Relaxed structures from a DFT study of these cases:
- interstitial S in CoSi (P213)
- off-center S on Co's site in CoSi (P213)
- S on Si's site in CoSi (P213)

They can include metastable forms and reference structures, such as a clean host or a free molecule. Learned potentials proposed many of the starting structures, and made any amorphous part.

A periodic cell (Co108SSi108), relaxed in r2SCAN:
217
Lattice="13.1487 0 0 0 13.1487 0 0 0 13.1487" pbc="T T T"
Co 5.026 0.631 0.63
Co 9.373 0.617 0.609
Co 0.649 0.656 0.649
Si 1.557 2.876 0.642
Si 10.136 2.869 0.574
Co 0.632 4.99 0.631
Co 5.036 5.03 0.626
Co 9.359 5.047 0.616
Co 0.64 9.392 0.637
Co 5.026 9.406 0.635
Co 9.403 9.406 0.637
Si 5.885 2.875 0.673
Si 1.51 7.255 0.689
Si 5.895 7.27 0.68
Si 10.261 7.263 0.677
Si 1.508 11.616 0.663
Si 5.89 11.637 0.679
Si 10.263 11.629 0.673
Co 12.31 2.808 1.114
Si 11.606 0.624 1.431
Si 11.578 5.07 1.435
Si 2.901 0.671 1.502
Si 7.243 0.672 1.496
Co 3.769 2.812 1.547
Co 8.086 2.818 1.535
Si 2.937 5.124 1.463
Si 7.245 5.077 1.501
Co 3.762 7.231 1.549
Co 8.115 7.225 1.546
Si 2.882 9.447 1.504
Si 11.643 9.445 1.497
Si 7.259 9.453 1.502
Co 3.755 11.583 1.544
Co 8.125 11.591 1.548
Co 12.513 11.579 1.541
Co 12.508 7.195 1.551
Co 5.942 3.745 2.832
Co 10.213 3.732 2.766
Co 1.793 3.882 2.808
Co 1.563 8.121 2.831
Co 5.944 8.127 2.831
Co 10.317 8.133 2.82
Co 1.617 12.367 2.831
Co 5.94 12.497 2.831
Co 10.321 12.51 2.824
Si 0.8 1.177 2.886
Si 5.078 1.491 2.877
Si 9.421 1.483 2.851
S 13.104 3.07 2.869
Si 0.709 5.92 2.912
Si 5.083 5.9 2.884
Si 9.421 5.908 2.867
Si 0.687 10.238 2.876
Si 5.077 10.264 2.875
Si 9.448 10.272 2.873
Co 7.211 1.542 3.745
Co 11.592 1.541 3.701
Si 3.787 3.68 3.735
Si 8.063 3.699 3.701
Co 7.225 5.935 3.749
Co 11.57 6.017 3.725
Si 3.718 8.086 3.702
Si 8.082 8.086 3.696
Si 12.476 8.112 3.689
Co 7.217 10.315 3.742
Co 11.595 10.309 3.738
Si 3.735 12.43 3.707
Si 12.461 12.424 3.707
Si 8.077 12.453 3.69
Co 2.858 1.532 3.768
Co 2.867 5.974 3.788
Co 2.855 10.288 3.756
Si 11.884 3.962 4.215
Co 5.03 0.629 5.029
Co 9.394 0.611 5.027
Co 5.045 5.033 5.04
Co 9.456 5.008 5.031
Co 0.651 9.406 5.033
Co 5.035 9.405 5.028
Co 9.403 9.412 5.022
Co 0.662 0.598 5.053
Si 10.157 2.747 5.141
Si 1.544 2.878 5.144
Si 5.897 2.871 5.077
Co 0.644 5.061 5.092
Si 1.522 7.274 5.088
Si 5.9 7.264 5.072
Si 10.266 7.293 5.073
Si 1.524 11.603 5.095
Si 5.898 11.632 5.073
Si 10.272 11.63 5.069
Si 2.898 0.669 5.907
Si 7.249 0.67 5.893
Si 11.649 0.672 5.898
Co 8.091 2.827 5.949
Si 2.895 5.076 5.908
Si 7.273 5.07 5.891
Co 3.763 7.223 5.95
Co 8.135 7.215 5.933
Si 2.893 9.444 5.902
Si 7.262 9.451 5.89
Si 11.641 9.463 5.893
Co 3.755 11.587 5.944
Co 8.128 11.593 5.935
Co 12.51 11.595 5.937
Co 3.763 2.826 5.951
Co 12.485 2.829 6.016
Co 12.522 7.27 5.957
Si 11.624 5.239 6.086
Co 5.934 3.747 7.218
Co 10.3 3.739 7.236
Co 1.565 3.757 7.246
Co 1.56 8.139 7.231
Co 5.941 8.129 7.216
Co 10.318 8.137 7.222
Co 1.56 12.499 7.223
Co 5.933 12.501 7.217
Co 10.314 12.503 7.211
Si 0.697 1.498 7.278
Si 5.072 1.499 7.267
Si 9.428 1.487 7.278
Si 0.708 5.917 7.287
Si 5.075 5.893 7.267
Si 9.431 5.902 7.283
Si 0.689 10.274 7.269
Si 5.072 10.268 7.265
Si 9.449 10.273 7.262
Co 2.839 1.549 8.129
Co 7.207 1.545 8.126
Co 11.584 1.545 8.124
Si 3.707 3.699 8.091
Si 8.068 3.699 8.088
Si 12.458 3.706 8.109
Co 2.844 5.943 8.139
Co 7.214 5.94 8.126
Si 3.705 8.084 8.088
Si 8.078 8.087 8.081
Si 12.468 8.111 8.1
Co 2.835 10.318 8.133
Co 7.214 10.316 8.124
Co 11.596 10.323 8.128
Si 3.702 12.457 8.087
Si 8.073 12.454 8.078
Si 12.465 12.46 8.081
Co 11.596 5.979 8.18
Co 0.646 0.633 9.402
Co 5.021 0.634 9.404
Co 9.392 0.623 9.395
Si 1.514 2.876 9.447
Si 5.883 2.875 9.446
Si 10.251 2.872 9.437
Co 0.637 5.033 9.413
Co 5.025 5.026 9.405
Co 9.387 5.035 9.404
Si 5.888 7.265 9.449
Co 0.647 9.413 9.414
Co 5.023 9.407 9.407
Co 9.401 9.412 9.405
Si 10.267 11.636 9.447
Si 1.512 7.268 9.459
Si 10.255 7.28 9.464
Si 1.511 11.641 9.457
Si 5.886 11.637 9.45
Si 11.639 0.663 10.243
Si 2.877 0.679 10.27
Si 7.247 0.676 10.264
Co 3.745 2.827 10.313
Co 8.107 2.828 10.303
Co 12.506 2.821 10.28
Si 2.884 5.071 10.268
Si 7.249 5.075 10.268
Si 11.621 5.085 10.266
Co 3.746 7.219 10.318
Co 8.115 7.224 10.314
Co 12.512 7.227 10.322
Si 2.88 9.451 10.275
Si 7.255 9.454 10.27
Si 11.641 9.455 10.274
Co 3.742 11.595 10.318
Co 8.122 11.593 10.313
Co 12.511 11.59 10.311
Co 10.267 3.748 11.547
Si 0.675 1.507 11.628
Si 5.066 1.5 11.634
Si 9.413 1.483 11.602
Co 1.562 3.749 11.576
Co 5.923 3.744 11.586
Si 0.693 5.902 11.637
Si 5.07 5.895 11.632
Si 9.433 5.904 11.629
Co 1.554 8.127 11.602
Co 5.933 8.13 11.592
Co 10.311 8.137 11.596
Si 0.685 10.268 11.642
Si 5.068 10.271 11.64
Si 9.446 10.272 11.64
Co 1.543 12.511 11.606
Co 5.929 12.504 11.591
Co 10.307 12.502 11.582
Si 12.452 3.767 12.301
Co 11.546 1.5 12.423
Si 8.048 3.708 12.438
Si 12.462 12.451 12.45
Co 2.842 1.535 12.489
Co 7.201 1.547 12.497
Si 3.706 3.695 12.454
Co 2.832 5.944 12.495
Co 7.203 5.945 12.498
Co 11.587 5.957 12.474
Si 3.701 8.086 12.459
Si 8.075 8.088 12.459
Si 12.462 8.084 12.462
Co 2.834 10.311 12.503
Co 7.21 10.314 12.506
Co 11.595 10.313 12.506
Si 3.699 12.455 12.459
Si 8.064 12.451 12.452

A periodic cell (Co107SSi108), relaxed in r2SCAN:
216
Lattice="13.1487 0 0 0 13.1487 0 0 0 13.1487" pbc="T T T"
Co 5.07 0.641 0.619
Co 9.368 0.65 0.627
Co 5.023 5.025 0.637
Co 9.396 5.037 0.638
Co 0.631 5.055 0.641
Co 0.636 9.389 0.642
Co 5.03 9.402 0.637
Co 9.411 9.412 0.637
Si 1.551 11.497 0.618
Si 5.899 2.89 0.679
Si 10.254 2.912 0.663
Si 1.539 2.979 0.66
Si 1.51 7.258 0.681
Si 5.894 7.26 0.683
Si 10.271 7.266 0.682
Si 5.898 11.634 0.678
Si 10.268 11.655 0.68
S 0.523 0.394 1.278
Si 3.047 0.679 1.549
Si 7.257 0.69 1.509
Si 11.456 0.787 1.523
Co 3.75 2.843 1.544
Co 8.121 2.842 1.548
Co 12.495 2.877 1.547
Si 2.879 5.08 1.511
Si 7.256 5.077 1.506
Si 11.627 5.086 1.503
Si 2.893 9.429 1.505
Si 7.263 9.451 1.504
Si 11.64 9.451 1.504
Co 3.746 11.589 1.536
Co 3.748 7.212 1.551
Co 8.127 7.219 1.551
Co 12.507 7.22 1.552
Co 8.127 11.598 1.553
Co 12.539 11.642 1.56
Co 1.537 3.744 2.839
Co 5.933 3.747 2.831
Co 10.302 3.756 2.832
Co 1.555 8.122 2.831
Co 5.937 8.126 2.829
Co 10.317 8.129 2.831
Co 1.589 12.488 2.816
Co 5.934 12.507 2.828
Co 10.311 12.513 2.84
Si 5.089 1.521 2.886
Si 9.409 1.523 2.899
Si 0.681 5.9 2.882
Si 5.069 5.892 2.879
Si 9.442 5.899 2.879
Si 0.681 10.246 2.884
Si 5.072 10.268 2.874
Si 9.447 10.27 2.875
Si 0.646 1.659 3.119
Si 3.701 3.701 3.699
Si 8.07 3.708 3.702
Si 12.427 3.744 3.714
Co 2.828 5.929 3.744
Co 7.21 5.939 3.745
Co 11.587 5.946 3.744
Si 3.7 8.077 3.699
Si 8.079 8.083 3.697
Si 12.462 8.081 3.7
Co 2.831 10.317 3.743
Co 7.213 10.317 3.743
Co 11.595 10.313 3.737
Si 3.724 12.443 3.717
Si 8.073 12.46 3.702
Co 2.846 1.545 3.753
Co 7.212 1.554 3.75
Co 11.572 1.566 3.755
Si 12.425 12.449 3.77
Co 5.027 0.64 5.027
Co 9.403 0.637 5.026
Co 0.642 5.027 5.027
Co 5.021 5.023 5.023
Co 9.401 5.028 5.022
Co 0.637 9.402 5.027
Co 5.023 9.404 5.02
Co 9.404 9.405 5.021
Co 0.635 0.618 5.063
Si 1.539 2.901 5.119
Si 5.89 2.881 5.074
Si 10.263 2.887 5.079
Si 1.507 7.259 5.07
Si 5.889 7.261 5.068
Si 10.269 7.263 5.071
Si 1.51 11.624 5.088
Si 5.893 11.639 5.072
Si 10.262 11.633 5.079
Si 2.889 0.68 5.901
Si 7.259 0.686 5.895
Si 11.628 0.691 5.912
Co 3.748 2.834 5.941
Co 8.122 2.833 5.938
Co 12.512 2.836 5.937
Si 2.881 5.074 5.898
Si 7.258 5.072 5.891
Si 11.639 5.076 5.896
Co 3.745 7.213 5.932
Co 8.126 7.214 5.935
Co 12.509 7.214 5.936
Si 2.88 9.445 5.889
Si 7.259 9.449 5.888
Si 11.638 9.444 5.89
Co 3.748 11.59 5.941
Co 8.122 11.595 5.937
Co 12.5 11.588 5.947
Co 1.554 3.749 7.233
Co 5.934 3.746 7.214
Co 10.316 3.747 7.216
Co 1.555 8.124 7.213
Co 5.937 8.124 7.212
Co 10.315 8.125 7.214
Co 1.557 12.506 7.219
Co 5.935 12.508 7.214
Co 10.311 12.505 7.217
Si 0.686 1.509 7.272
Si 5.07 1.505 7.263
Si 9.445 1.508 7.262
Si 0.685 5.892 7.264
Si 5.07 5.89 7.26
Si 9.449 5.891 7.262
Si 0.686 10.265 7.261
Si 5.072 10.268 7.258
Si 9.447 10.267 7.26
Co 2.835 1.55 8.131
Co 7.212 1.553 8.127
Co 11.594 1.555 8.122
Si 3.699 3.697 8.087
Si 8.079 3.7 8.081
Si 12.461 3.7 8.083
Co 2.833 5.934 8.126
Co 7.214 5.935 8.125
Co 11.596 5.935 8.128
Si 3.702 8.076 8.077
Si 8.08 8.079 8.081
Si 12.46 8.077 8.078
Co 2.835 10.311 8.121
Co 7.214 10.315 8.126
Co 11.593 10.311 8.122
Si 3.701 12.459 8.084
Si 8.076 12.46 8.081
Si 12.46 12.458 8.078
Co 0.639 0.627 9.396
Co 5.023 0.637 9.403
Co 9.399 0.636 9.399
Si 5.889 2.877 9.448
Si 10.269 2.877 9.449
Co 0.639 5.019 9.406
Co 5.022 5.019 9.404
Co 9.406 5.022 9.406
Si 1.506 7.252 9.446
Si 5.892 7.258 9.448
Co 0.64 9.394 9.397
Co 5.027 9.403 9.399
Co 9.407 9.403 9.405
Si 1.512 11.631 9.438
Si 5.888 11.64 9.449
Si 10.266 11.636 9.445
Si 1.504 2.864 9.459
Si 10.272 7.259 9.451
Si 11.631 0.68 10.246
Si 2.877 0.683 10.277
Si 7.257 0.684 10.268
Co 3.744 2.823 10.326
Co 8.123 2.834 10.312
Co 12.508 2.825 10.31
Si 2.877 5.067 10.267
Si 7.261 5.071 10.269
Si 11.644 5.065 10.271
Co 3.748 7.205 10.31
Co 8.13 7.213 10.317
Co 12.509 7.211 10.315
Si 2.882 9.436 10.256
Si 7.263 9.447 10.268
Si 11.641 9.447 10.267
Co 3.741 11.593 10.319
Co 8.123 11.592 10.314
Co 12.514 11.582 10.295
Si 0.662 1.465 11.648
Si 5.077 1.506 11.629
Si 9.436 1.507 11.627
Co 1.558 3.748 11.588
Co 5.939 3.747 11.589
Co 10.319 3.74 11.592
Si 0.682 5.888 11.636
Si 5.073 5.889 11.638
Si 9.454 5.891 11.639
Co 1.554 8.113 11.587
Co 5.943 8.122 11.592
Co 10.323 8.132 11.597
Si 0.683 10.244 11.622
Si 5.081 10.266 11.631
Si 9.458 10.276 11.64
Co 1.55 12.487 11.597
Co 5.932 12.508 11.592
Co 10.31 12.512 11.582
Si 12.491 12.501 12.392
Co 11.592 1.541 12.498
Co 2.807 1.558 12.541
Co 7.215 1.56 12.501
Si 3.713 3.702 12.451
Si 8.078 3.707 12.454
Si 12.477 3.678 12.463
Co 2.832 5.933 12.506
Co 7.214 5.939 12.507
Co 11.596 5.934 12.508
Si 3.711 8.064 12.454
Si 8.086 8.082 12.461
Si 12.462 8.078 12.458
Co 2.87 10.266 12.468
Co 7.218 10.315 12.506
Co 11.609 10.346 12.519
Si 3.681 12.471 12.469
Si 8.073 12.459 12.453

A periodic cell (Co107SSi108), relaxed in r2SCAN:
216
Lattice="13.1487 0 0 0 13.1487 0 0 0 13.1487" pbc="T T T"
Co 5.065 0.646 0.615
Co 9.376 0.634 0.619
Co 5.034 5.037 0.643
Co 9.41 5.014 0.636
Co 0.615 5.065 0.646
Co 0.619 9.376 0.634
Co 5.015 9.412 0.638
Co 9.394 9.395 0.632
Si 1.45 11.548 0.629
Si 5.915 2.897 0.683
Si 10.274 2.869 0.67
Si 1.663 3.135 0.698
Si 1.508 7.264 0.686
Si 5.895 7.268 0.683
Si 10.267 7.253 0.681
Si 5.887 11.636 0.68
Si 10.239 11.624 0.664
S 0.962 0.962 0.962
Si 11.548 0.629 1.45
Si 7.264 0.686 1.508
Co 12.583 2.74 1.523
Co 8.134 2.836 1.55
Si 2.91 5.131 1.549
Si 7.268 5.075 1.505
Si 11.636 5.065 1.5
Si 7.253 9.449 1.502
Si 11.623 9.435 1.498
Si 2.868 9.45 1.502
Co 3.724 11.602 1.544
Co 8.113 11.592 1.549
Co 12.484 11.589 1.531
Co 3.789 2.884 1.565
Co 3.752 7.238 1.555
Co 8.128 7.214 1.55
Co 12.501 7.213 1.555
Si 3.135 0.698 1.663
Co 1.523 12.583 2.74
Co 10.329 3.735 2.814
Co 5.953 3.76 2.842
Co 1.55 8.134 2.836
Co 5.935 8.134 2.832
Co 10.312 8.12 2.829
Co 5.929 12.516 2.83
Co 10.288 12.491 2.834
Si 5.131 1.549 2.91
Si 9.45 1.502 2.868
Co 1.565 3.789 2.884
Si 0.683 5.915 2.897
Si 5.083 5.907 2.886
Si 9.45 5.886 2.874
Si 0.67 10.274 2.869
Si 5.062 10.279 2.873
Si 9.441 10.263 2.871
Si 0.698 1.663 3.135
Co 11.602 1.544 3.724
Si 3.724 3.724 3.724
Si 8.093 3.702 3.7
Si 12.447 3.724 3.703
Co 7.221 5.938 3.748
Co 11.594 5.933 3.738
Si 3.7 8.093 3.702
Si 8.079 8.081 3.696
Si 12.455 8.084 3.698
Co 2.814 10.329 3.735
Co 7.207 10.317 3.742
Co 11.59 10.319 3.731
Si 3.703 12.447 3.724
Si 8.073 12.459 3.699
Si 12.457 12.472 3.675
Co 2.884 1.565 3.789
Co 7.238 1.555 3.752
Co 2.842 5.953 3.76
Co 5.037 0.643 5.034
Co 9.412 0.638 5.015
Co 0.643 5.034 5.037
Co 5.035 5.035 5.035
Co 9.411 5.02 5.021
Co 0.636 9.41 5.014
Co 5.021 9.411 5.02
Co 9.403 9.402 5.018
Co 0.646 0.615 5.065
Si 1.549 2.91 5.131
Si 5.907 2.886 5.083
Si 10.279 2.873 5.062
Si 1.505 7.268 5.075
Si 5.894 7.267 5.071
Si 10.27 7.258 5.066
Si 1.5 11.636 5.065
Si 5.892 11.642 5.071
Si 10.268 11.636 5.064
Si 2.897 0.683 5.915
Si 7.268 0.683 5.895
Si 11.636 0.68 5.887
Co 8.134 2.832 5.935
Co 12.516 2.83 5.929
Si 2.886 5.083 5.907
Si 7.267 5.071 5.894
Si 11.642 5.071 5.892
Co 3.748 7.221 5.938
Co 8.128 7.214 5.934
Co 12.507 7.215 5.932
Si 2.874 9.45 5.886
Si 7.26 9.45 5.888
Si 11.638 9.448 5.882
Co 3.738 11.594 5.933
Co 8.124 11.595 5.932
Co 12.506 11.591 5.922
Co 3.76 2.842 5.953
Co 5.938 3.748 7.221
Co 10.317 3.742 7.207
Co 1.555 3.752 7.238
Co 1.55 8.128 7.214
Co 5.934 8.128 7.214
Co 10.315 8.124 7.209
Co 1.555 12.501 7.213
Co 5.932 12.507 7.215
Co 10.313 12.503 7.206
Si 0.686 1.508 7.264
Si 5.075 1.505 7.268
Si 9.449 1.502 7.253
Si 0.683 5.895 7.268
Si 5.071 5.894 7.267
Si 9.45 5.888 7.26
Si 0.681 10.267 7.253
Si 5.066 10.27 7.258
Si 9.445 10.266 7.255
Co 2.836 1.55 8.134
Co 11.592 1.549 8.113
Co 7.214 1.55 8.128
Si 3.702 3.7 8.093
Si 8.081 3.696 8.079
Si 12.459 3.699 8.073
Co 2.832 5.935 8.134
Co 7.214 5.934 8.128
Co 11.595 5.932 8.124
Si 3.696 8.079 8.081
Si 8.078 8.078 8.078
Si 12.457 8.076 8.076
Co 2.829 10.312 8.12
Co 7.209 10.315 8.124
Co 11.591 10.311 8.117
Si 12.454 12.45 8.066
Si 3.698 12.455 8.084
Si 8.076 12.457 8.076
Co 0.634 0.619 9.376
Co 5.014 0.636 9.41
Co 9.395 0.632 9.394
Si 5.886 2.874 9.45
Si 10.263 2.871 9.441
Co 0.638 5.015 9.412
Co 5.02 5.021 9.411
Co 9.402 5.018 9.403
Si 1.502 7.253 9.449
Si 5.888 7.26 9.45
Si 10.266 7.255 9.445
Co 0.632 9.394 9.395
Co 5.018 9.403 9.402
Co 9.4 9.4 9.4
Si 1.498 11.623 9.435
Si 5.882 11.638 9.448
Si 10.263 11.632 9.443
Si 1.502 2.868 9.45
Si 11.624 0.664 10.239
Si 2.869 0.67 10.274
Si 7.253 0.681 10.267
Co 3.735 2.814 10.329
Co 8.12 2.829 10.312
Co 12.491 2.834 10.288
Si 2.873 5.062 10.279
Si 7.258 5.066 10.27
Si 11.636 5.064 10.268
Co 3.742 7.207 10.317
Co 8.124 7.209 10.315
Co 12.503 7.206 10.313
Si 2.871 9.441 10.263
Si 7.255 9.445 10.266
Si 11.632 9.443 10.263
Co 3.731 11.59 10.319
Co 8.117 11.591 10.311
Co 12.503 11.583 10.306
Si 0.629 1.45 11.548
Si 5.065 1.5 11.636
Si 9.435 1.498 11.623
Co 1.544 3.724 11.602
Co 5.933 3.738 11.594
Co 10.319 3.731 11.59
Si 0.68 5.887 11.636
Si 5.071 5.892 11.642
Si 9.448 5.882 11.638
Co 1.549 8.113 11.592
Co 5.932 8.124 11.595
Co 10.311 8.117 11.591
Si 0.664 10.239 11.624
Si 5.064 10.268 11.636
Si 9.443 10.263 11.632
Co 1.531 12.484 11.589
Co 5.922 12.506 11.591
Co 10.306 12.503 11.583
Si 3.724 3.703 12.447
Si 8.066 12.454 12.45
Co 11.589 1.531 12.484
Co 7.213 1.555 12.501
Si 8.084 3.698 12.455
Si 12.472 3.675 12.457
Co 2.83 5.929 12.516
Co 7.215 5.932 12.507
Co 11.591 5.922 12.506
Si 3.699 8.073 12.459
Si 8.076 8.076 12.457
Si 12.45 8.066 12.454
Co 2.834 10.288 12.491
Co 7.206 10.313 12.503
Co 11.583 10.306 12.503
Si 3.675 12.457 12.472
Si 12.479 12.479 12.479
Co 2.74 1.523 12.583

A periodic cell (Co108SSi107), relaxed in r2SCAN:
216
Lattice="13.1487 0 0 0 13.1487 0 0 0 13.1487" pbc="T T T"
Co 0.644 0.644 0.644
Co 5.026 0.636 0.638
Co 9.41 0.64 0.639
Co 0.638 5.026 0.636
Co 5.014 5.022 0.644
Co 9.401 5.02 0.641
Co 0.639 9.41 0.64
Co 5.021 9.407 0.636
Co 9.407 9.403 0.638
Si 1.502 2.881 0.684
Si 5.887 2.877 0.69
Si 10.27 2.877 0.688
Si 1.502 7.272 0.675
Si 5.892 7.269 0.677
Si 10.271 7.259 0.685
Si 1.508 11.646 0.688
Si 5.893 11.636 0.679
Si 10.276 11.643 0.685
Si 2.848 5.112 1.447
Si 2.881 0.684 1.502
Si 7.272 0.675 1.502
Si 11.646 0.688 1.508
Si 7.254 5.061 1.512
Si 11.64 5.07 1.507
Co 3.74 7.224 1.545
Si 2.876 9.455 1.504
Si 7.265 9.451 1.503
Si 11.644 9.451 1.506
Co 8.133 11.592 1.549
Co 8.12 2.832 1.557
Co 12.522 2.838 1.565
Co 3.741 2.852 1.598
Co 8.127 7.209 1.553
Co 12.514 7.211 1.553
Co 3.746 11.6 1.553
Co 12.516 11.598 1.556
Si 5.112 1.447 2.848
Co 5.908 3.732 2.846
Co 10.317 3.742 2.831
Co 1.557 8.12 2.832
Co 5.943 8.134 2.829
Co 10.321 8.123 2.83
Co 1.565 12.522 2.838
Co 5.95 12.487 2.827
Co 10.324 12.508 2.83
Si 0.684 1.502 2.881
Si 9.455 1.504 2.876
Co 1.598 3.741 2.852
Si 0.69 5.887 2.877
Si 5.103 5.941 2.852
Si 9.453 5.888 2.877
Si 0.688 10.27 2.877
Si 5.069 10.268 2.876
Si 9.455 10.268 2.876
Co 7.224 1.545 3.74
Co 2.852 1.598 3.741
Co 11.6 1.553 3.746
S 3.669 3.669 3.669
Si 8.074 3.699 3.697
Si 12.456 3.699 3.706
Co 2.846 5.908 3.732
Co 7.213 5.932 3.744
Co 11.6 5.931 3.745
Si 3.697 8.074 3.699
Si 8.086 8.079 3.698
Si 12.465 8.078 3.697
Co 2.831 10.317 3.742
Co 7.218 10.313 3.745
Co 11.599 10.316 3.744
Si 3.706 12.456 3.699
Si 8.091 12.453 3.697
Si 12.466 12.46 3.699
Co 0.636 0.638 5.026
Co 5.022 0.644 5.014
Co 9.407 0.636 5.021
Co 0.644 5.014 5.022
Co 4.976 4.976 4.976
Co 9.402 5.02 5.02
Co 0.641 9.401 5.02
Co 5.02 9.402 5.02
Co 9.407 9.402 5.022
Si 1.447 2.848 5.112
Si 5.941 2.852 5.103
Si 10.268 2.876 5.069
Si 1.512 7.254 5.061
Si 5.884 7.251 5.067
Si 10.272 7.257 5.068
Si 1.507 11.64 5.07
Si 5.893 11.637 5.07
Si 10.274 11.638 5.07
Si 2.877 0.69 5.887
Si 7.269 0.677 5.892
Si 11.636 0.679 5.893
Co 3.732 2.846 5.908
Co 8.134 2.829 5.943
Co 12.487 2.827 5.95
Si 2.852 5.103 5.941
Si 7.251 5.067 5.884
Si 11.637 5.07 5.893
Co 3.744 7.213 5.932
Co 8.123 7.208 5.933
Co 12.514 7.209 5.934
Si 7.26 9.447 5.888
Si 11.644 9.449 5.889
Si 2.877 9.453 5.888
Co 3.745 11.6 5.931
Co 8.129 11.592 5.936
Co 12.512 11.595 5.937
Co 1.545 3.74 7.224
Co 5.932 3.744 7.213
Co 10.313 3.745 7.218
Co 1.553 8.127 7.209
Co 5.933 8.123 7.208
Co 10.317 8.125 7.211
Co 1.553 12.514 7.211
Co 5.934 12.514 7.209
Co 10.317 12.506 7.216
Si 0.675 1.502 7.272
Si 5.061 1.512 7.254
Si 9.451 1.503 7.265
Si 0.677 5.892 7.269
Si 5.067 5.884 7.251
Si 9.447 5.888 7.26
Si 0.685 10.271 7.259
Si 5.068 10.272 7.257
Si 9.451 10.269 7.26
Co 11.592 1.549 8.133
Co 2.832 1.557 8.12
Co 7.209 1.553 8.127
Si 3.699 3.697 8.074
Si 8.079 3.698 8.086
Si 12.453 3.697 8.091
Co 2.829 5.943 8.134
Co 7.208 5.933 8.123
Co 11.592 5.936 8.129
Si 3.698 8.086 8.079
Si 8.079 8.079 8.079
Si 12.462 8.082 8.079
Co 2.83 10.321 8.123
Co 7.211 10.317 8.125
Co 11.596 10.318 8.126
Si 3.697 12.465 8.078
Si 8.079 12.462 8.082
Si 12.462 12.462 8.084
Co 0.64 0.639 9.41
Co 5.02 0.641 9.401
Co 9.403 0.638 9.407
Co 0.636 5.021 9.407
Co 5.02 5.02 9.402
Co 9.402 5.022 9.407
Si 5.888 7.26 9.447
Co 0.638 9.407 9.403
Co 5.022 9.407 9.402
Co 9.404 9.404 9.404
Si 5.889 11.644 9.449
Si 1.504 2.876 9.455
Si 5.888 2.877 9.453
Si 10.268 2.876 9.455
Si 1.503 7.265 9.451
Si 10.269 7.26 9.451
Si 1.506 11.644 9.451
Si 10.272 11.641 9.453
Si 2.877 0.688 10.27
Si 7.259 0.685 10.271
Si 11.643 0.685 10.276
Co 3.742 2.831 10.317
Co 8.123 2.83 10.321
Co 12.508 2.83 10.324
Si 2.876 5.069 10.268
Si 7.257 5.068 10.272
Si 11.638 5.07 10.274
Co 3.745 7.218 10.313
Co 8.125 7.211 10.317
Co 12.506 7.216 10.317
Si 2.876 9.455 10.268
Si 7.26 9.451 10.269
Si 11.641 9.453 10.272
Co 3.744 11.599 10.316
Co 8.126 11.596 10.318
Co 12.51 11.597 10.32
Si 0.688 1.508 11.646
Si 5.07 1.507 11.64
Si 9.451 1.506 11.644
Co 1.553 3.746 11.6
Co 5.931 3.745 11.6
Co 10.316 3.744 11.599
Si 0.679 5.893 11.636
Si 5.07 5.893 11.637
Si 9.449 5.889 11.644
Co 1.549 8.133 11.592
Co 5.936 8.129 11.592
Co 10.318 8.126 11.596
Si 0.685 10.276 11.643
Si 5.07 10.274 11.638
Si 9.453 10.272 11.641
Co 1.556 12.516 11.598
Co 5.937 12.512 11.595
Co 10.32 12.51 11.597
Co 2.838 1.565 12.522
Co 7.211 1.553 12.514
Co 11.598 1.556 12.516
Si 3.699 3.706 12.456
Si 8.078 3.697 12.465
Si 12.46 3.699 12.466
Co 2.827 5.95 12.487
Co 7.209 5.934 12.514
Co 11.595 5.937 12.512
Si 3.697 8.091 12.453
Si 8.082 8.079 12.462
Si 12.462 8.084 12.462
Co 2.83 10.324 12.508
Co 7.216 10.317 12.506
Co 11.597 10.32 12.51
Si 3.699 12.466 12.46
Si 8.084 12.462 12.462
Si 12.466 12.466 12.466
